Relaxed surfaces of SiNa2P3Rb3 (Cmce)

Miller indices refer to the conventional cell with roughly a = 19.8 Å, b = 6.7 Å, c = 15.1 Å. A slab's termination, or an adsorbate's site, needn't be the most stable one. Unless it was free, the lattice is the bulk crystal's, which may come from another functional.

A (001) slab (8 Na, 12 P, 12 Rb and 4 Si atoms), relaxed in r2SCAN:
36
Lattice="6.6869 0 0 3.3434 9.8567 0 0 0 28.9328" pbc="T T F"
Rb 1.628 0 7.852
Rb 4.893 3.252 8.153
Rb 8.236 6.605 8.153
P 1.348 2.969 9.368
P 4.692 6.888 9.368
P 5.484 0 9.535
Na 3.338 1.517 10.688
Si 6.698 1.657 10.703
Na 3.355 4.812 10.728
Na 6.698 5.044 10.728
Si 3.354 8.199 10.703
Na 6.682 8.339 10.688
P 1.202 0 11.885
P 5.349 2.966 12.04
P 8.692 6.89 12.04
Rb 1.842 3.221 13.305
Rb 5.186 6.635 13.305
Rb 4.913 0 13.444
Rb 1.57 0 15.489
Rb 5.186 3.221 15.627
Rb 8.529 6.635 15.627
P 2.006 2.966 16.892
P 5.349 6.89 16.892
P 4.545 0 17.048
Na 6.682 1.517 18.245
Si 3.354 1.657 18.23
Na 6.698 4.812 18.205
Na 3.355 5.044 18.205
Si 6.698 8.199 18.23
Na 3.338 8.339 18.245
P 2.141 0 19.398
P 4.692 2.969 19.565
P 8.035 6.888 19.565
Rb 1.549 3.252 20.78
Rb 4.893 6.605 20.78
Rb 4.971 0 21.081
